Relaxed structures: amorphous Ge43Sb7S50

A learned potential made each cell by melting and quenching, and DFT then relaxed it at 0 K.

A cell of the glass, with its volume free (Ge42S49Sb6), relaxed in r2SCAN+rVV10:
97
Lattice="13.2575 0 0 0 13.2575 0 0 0 13.2575" pbc="T T T"
Ge 6.189 7.623 0.349
Ge 0.012 5.45 0.534
Ge 3.554 12.443 0.945
Ge 0.602 7.818 1.008
Ge 5.599 1.936 1.32
Sb 13.078 13.046 1.415
S 11.207 5.264 1.452
Sb 1.873 3.907 1.656
Sb 9.399 10.799 1.947
S 3.667 1.185 2.125
S 2.573 8.125 2.19
S 12.457 9.194 2.173
S 5.193 11.058 2.248
Ge 13.243 2.235 2.583
S 1.695 11.998 2.697
Ge 10.904 3.225 2.756
S 4.744 5.545 3.012
Ge 6.266 7.396 2.967
Sb 7.473 2.488 3.089
Ge 7.155 11.954 3.07
Ge 11.24 12.288 3.32
S 8.269 6.271 3.581
Sb 0.991 9.796 3.732
S 1.366 5.151 3.867
Ge 4.917 9.527 4.079
Ge 3.097 6.837 4.206
S 6.787 0.492 4.394
Ge 12.431 6.453 4.39
S 10.512 0.795 4.608
S 0.889 1.735 4.65
S 7.216 10.149 4.562
Ge 5.915 4.271 4.781
S 11.198 4.44 4.764
S 3.961 2.899 5.035
S 12.172 10.993 4.994
S 2.973 12.799 5.657
Ge 8.289 6.678 5.782
Ge 12.325 1.209 6.005
Ge 1.724 3.829 6.071
Ge 4.079 10.872 6.067
S 10.067 7.955 6.195
Ge 8.962 12.856 6.488
S 13.229 6.623 6.628
S 6.485 7.805 6.592
Ge 12.287 3.596 6.666
Sb 4.413 1.174 6.769
S 8.338 4.692 6.823
S 2.518 9.392 6.751
Ge 7.501 10.27 6.934
Ge 13.003 12.196 6.882
Ge 5.444 5.613 7.385
S 8.127 1.374 7.639
Ge 11.259 6.751 7.726
S 5.583 11.301 7.652
Ge 10.296 4.37 7.963
S 3.138 5.932 7.952
S 10.793 12.257 8.001
S 2.367 1.9 8.153
Ge 1.123 10.23 8.37
Ge 9.647 10.081 9.132
Ge 9.573 2.182 9.194
S 11.685 8.158 9.412
S 2.592 11.609 9.397
S 6.016 5.185 9.626
S 13.107 0.528 9.844
S 0.098 4.125 9.806
Ge 0.731 7.692 9.797
Ge 3.839 5.098 9.873
S 5.017 8.772 9.911
S 8.419 7.916 9.966
S 7.746 11.412 10.013
Ge 10.791 0.098 10.149
S 5.01 1.218 10.054
Ge 3.304 2.692 10.053
Ge 6.93 9.517 10.743
S 8.259 2.864 10.958
Ge 0.038 2.367 11.139
S 10.588 5.343 11.231
Ge 1.548 12.398 11.238
Ge 12.948 5.841 11.297
Ge 6.357 1.936 11.669
S 2.95 6.163 11.675
Ge 10.685 10.453 11.663
Ge 9.335 7.137 11.864
Ge 4.316 7.975 11.914
S 2.107 2.249 11.991
Ge 0.946 8.874 12.036
S 13.028 10.836 12.029
S 3.013 9.716 12.531
S 11.701 2.192 12.657
S 5.389 3.51 12.932
S 7.764 6.041 12.946
S 10.683 8.496 12.962
S 7.067 9.629 12.954
Ge 9.937 3.846 13.07
S 6.459 0.297 13.214
S 9.954 12.053 13.211

A cell of the glass, with its volume free (Ge42S49Sb6), relaxed in r2SCAN+rVV10:
97
Lattice="13.2493 0 0 0 13.2493 0 0 0 13.2493" pbc="T T T"
Ge 9.492 2.687 0.033
S 5.477 7.004 0.067
Ge 4.362 10.752 0.222
S 1.234 6.206 0.26
S 3.818 12.952 0.314
S 2.959 3.046 0.375
Ge 6.132 0.821 0.534
Ge 11.25 0.031 0.583
Ge 11.481 4.144 0.747
Ge 12.363 6.414 1.067
S 0.863 10.066 1.279
Ge 4.974 2.94 1.492
Ge 1.716 4.409 1.525
Ge 0.941 12.385 1.879
S 8.25 2.619 2.077
S 13.135 3.166 2.095
Sb 5.376 5.485 2.127
S 4.21 10.326 2.379
S 8.219 12.603 2.405
Ge 12.013 9.713 2.531
S 8.322 9.196 2.563
Ge 3.507 12.529 2.723
S 12.077 12.597 2.685
Ge 1.995 7.517 2.897
S 9.549 5.98 3.032
S 12.752 7.251 3.1
Ge 7.718 4.584 3.217
S 2.337 5.144 3.551
Ge 9.335 1.012 3.686
S 4.693 2.875 3.777
Ge 8.271 10.998 3.868
Ge 5.479 0.736 4.177
Ge 8.722 7.699 4.184
Ge 0.244 4.012 4.488
Ge 0.218 9.713 4.725
S 1.153 1.925 4.775
S 6.579 7.232 4.768
S 10.537 3.367 5.126
S 2.047 8.461 5.087
S 10.157 11.099 5.107
S 6.528 10.966 5.279
S 7.622 1.393 5.397
Ge 8.252 3.596 5.507
Ge 3.155 11.439 5.638
S 0.74 11.698 5.739
Ge 9.985 9.013 5.93
S 4.081 0.386 6.157
S 12.176 8.603 6.443
Ge 2.554 2.187 6.573
S 4.29 5.345 6.727
Ge 6.183 6.646 6.916
Ge 11.144 4.266 7.105
S 9.939 6.163 7.31
Ge 7.548 11.109 7.324
S 10.445 0.399 7.536
S 4.862 8.38 7.64
S 8.612 9.094 7.681
Ge 12.801 10.717 7.837
S 1.049 0.737 7.947
Sb 7.911 4.879 8.012
Ge 2.584 7.358 8.002
S 5.914 2.514 8.249
Sb 0.29 4.89 8.158
Ge 3.27 11.166 8.197
Ge 8.39 0.002 8.481
Ge 10.88 2.316 8.624
Ge 5.584 10.284 8.734
S 1.547 9.722 8.806
Sb 4.063 4.057 8.906
Sb 0.137 2.436 9.644
Ge 2.35 13.008 9.596
S 11.271 9.275 9.915
Sb 5.777 0.749 9.974
S 12.062 12.742 10.249
S 9.39 2.597 10.26
S 5.839 5.188 10.263
S 2.734 6.654 10.331
Ge 11.944 5.626 10.427
S 8.63 11.88 10.406
Ge 9.316 4.941 10.474
S 3.431 1.411 10.604
Ge 6.19 9.107 10.844
S 8.155 8.054 10.939
Ge 10.631 11.185 10.965
Ge 4.814 7.003 11.062
Ge 12.609 8.015 11.297
Ge 0.698 12.196 11.34
S 6.484 2.105 11.838
S 12.615 4.008 11.93
S 3.153 9.64 11.958
Ge 0.897 9.879 12.232
S 8.585 4.918 12.642
S 6.404 10.519 12.634
S 0.444 0.325 13.146
S 11.21 7.898 13.133
Ge 7.979 7.315 13.18
S 10.819 11.073 13.161

A cell of the glass, with its volume free (Ge43S50Sb6), relaxed in r2SCAN+rVV10:
99
Lattice="13.4454 0 0 0 13.4454 0 0 0 13.4454" pbc="T T T"
Ge 5.188 13.17 0.114
S 2.117 1.863 0.242
S 5.826 8.999 0.232
Sb 10.733 11.084 0.276
Ge 7.271 3.66 0.523
Ge 8.903 9.098 0.502
Ge 10.574 2.134 0.569
Ge 10.99 7.635 0.778
Ge 3.81 9.595 1.014
Ge 13.223 10.6 1.297
Ge 4.14 2.092 1.404
S 4.259 6.322 1.847
S 4.118 11.85 1.874
S 9.625 12.6 1.875
Ge 2.338 7.626 1.953
Ge 7.983 6.085 2.09
S 1.096 4.585 2.44
S 10.325 6.104 2.418
S 12.332 8.602 2.393
Ge 3.439 4.337 2.483
S 11.144 2.167 2.721
S 7.431 3.959 2.707
S 8.793 9.339 2.907
S 13.238 12.344 2.868
Ge 11.299 13.385 3.101
Ge 6.794 7.941 3.385
S 6.674 0.525 3.569
Ge 4.888 12.556 3.914
Sb 2.667 0.693 4.039
Ge 10.503 8.003 3.989
Ge 0.525 4.163 4.504
S 4.153 4.467 4.69
S 5.767 10.576 4.776
S 11.783 4.708 4.869
S 0.333 7.297 5.104
S 2.117 10.402 5.08
S 0.204 2.044 5.155
Sb 8.116 11.574 5.214
S 7.832 6.96 5.3
S 10.833 13.332 5.344
Ge 4.074 2.404 5.549
Ge 6.493 1.452 5.634
S 8.263 2.864 5.824
Ge 1.65 12.469 5.841
S 4.105 7.73 6.037
Ge 0.631 9.177 6.198
Ge 12.661 12.386 6.312
Ge 1.736 4.957 6.516
Ge 12.011 6.479 6.483
S 12.123 10.206 6.482
Ge 11.969 2.969 6.644
Ge 7.255 8.42 6.929
Ge 4.99 9.676 7.045
S 8.864 10.066 6.96
S 6.962 13.123 6.95
S 2.854 3.113 7.396
Ge 2.865 6.884 7.641
Ge 7.761 3.774 7.78
S 5.772 4.688 7.835
S 13.302 4.733 7.818
S 2.582 12.533 7.908
S 1.184 8.401 8.246
S 12.454 0.014 8.271
S 9.327 5.302 8.26
Sb 5.265 1.04 8.871
Ge 9.469 0.869 9.02
Ge 7.901 7.061 8.974
Ge 1.117 0.424 9.065
S 7.564 2.309 9.539
Ge 1.69 2.851 9.528
Ge 11.215 8.015 9.498
Ge 3.887 6.712 9.941
Ge 0.547 10.36 9.921
S 11.048 2.611 9.957
Sb 6.165 5.406 10.196
Ge 7.322 11.216 10.237
S 4.268 8.863 10.331
S 9.121 8.137 10.525
S 5.495 12.722 10.459
S 3.7 2.114 10.581
S 12.066 5.94 10.621
S 8.911 13.026 10.957
Ge 10.104 4.518 11.148
S 1.115 12.891 11.114
S 12.272 9.258 11.337
Ge 2.281 9.289 11.375
Ge 11.159 12.378 11.373
S 2.609 5.675 11.476
Ge 12.786 2.508 11.615
Ge 3.041 0.411 12.219
Ge 12.739 7.191 12.429
Ge 1.783 7.324 12.809
S 2.833 10.854 12.842
S 11.939 0.681 12.936
Sb 6.932 11.114 13.017
S 5.287 3.271 13.138
S 8.508 1.937 13.216
S 11.576 3.977 13.158
S 7.945 5.688 13.278
